Relaxed point defects in Cd2TeSe (P-4m2)

Each is one defect in a periodic cell, named by the atoms that it adds and removes. Nearby atoms may have rearranged, and its site needn't be the most stable one. Unless it was free, the lattice is the bulk crystal's, which may come from another functional.

One interstitial Al atom (AlCd32Se16Te16), relaxed in r2SCAN with the lattice free:
65
Lattice="-9.0356 -9.0356 0 -9.0356 9.0356 0 27.1069 0 -12.6785" pbc="T T T"
Cd 13.489 -6.768 -10.996
Cd 9.018 -2.269 -10.96
Cd 13.541 -2.269 -10.96
Cd 18.054 -2.232 -10.96
Cd 18.105 2.268 -10.996
Cd 13.541 6.804 -10.96
Cd 8.83 2.268 -10.877
Cd 13.729 2.268 -10.877
Se 11.28 2.268 -9.565
Se 11.28 -6.768 -9.491
Se 6.762 -2.25 -9.503
Se 11.28 -2.254 -9.512
Se 15.797 -2.25 -9.503
Se 11.28 6.789 -9.512
Se 6.645 2.268 -9.438
Se 15.914 2.268 -9.438
Cd 11.28 0.01 -8.062
Cd 11.28 4.525 -8.062
Cd 6.793 -4.481 -8.008
Cd 11.28 -4.505 -8.037
Cd 2.244 0.004 -8.037
Cd 6.731 -0.019 -8.008
Cd 15.828 -0.019 -8.008
Cd 6.731 4.554 -8.008
Te 4.504 -4.53 -6.371
Te 9.02 0.03 -6.371
Te 13.539 0.03 -6.371
Te 9.02 4.506 -6.371
Te 0.006 0.008 -6.314
Te 4.482 0.008 -6.314
Te 0.006 4.527 -6.314
Te 4.482 4.527 -6.314
Cd -0.043 -2.281 -4.676
Cd 4.531 -2.281 -4.676
Cd -4.505 -2.219 -4.676
Cd -0.043 6.816 -4.676
Cd -0.019 -6.768 -4.647
Cd -4.529 2.268 -4.647
Cd -0.014 2.268 -4.622
Cd 4.502 2.268 -4.622
Se -2.27 -6.768 -3.172
Se 2.244 -2.367 -3.246
Se -2.274 -2.25 -3.181
Se -6.792 -2.134 -3.246
Se -6.792 2.268 -3.193
Se -2.278 2.268 -3.172
Se -2.274 6.785 -3.181
Se 2.244 2.268 -3.119
Cd -6.792 -4.318 -1.807
Cd 2.244 -0.182 -1.807
Cd -2.255 -4.507 -1.725
Cd -11.291 0.006 -1.725
Cd -2.293 0.006 -1.725
Cd -6.792 0.058 -1.688
Cd -6.792 4.477 -1.688
Cd -2.293 4.529 -1.725
Al -6.792 -6.768 -0.003
Te -9.061 -4.499 -0.003
Te -4.522 -4.499 -0.003
Te -13.558 -0.002 -0.003
Te -9.054 0.006 -0.003
Te -4.53 0.006 -0.003
Te -0.026 -0.002 -0.003
Te -9.054 4.53 -0.003
Te -4.53 4.53 -0.003
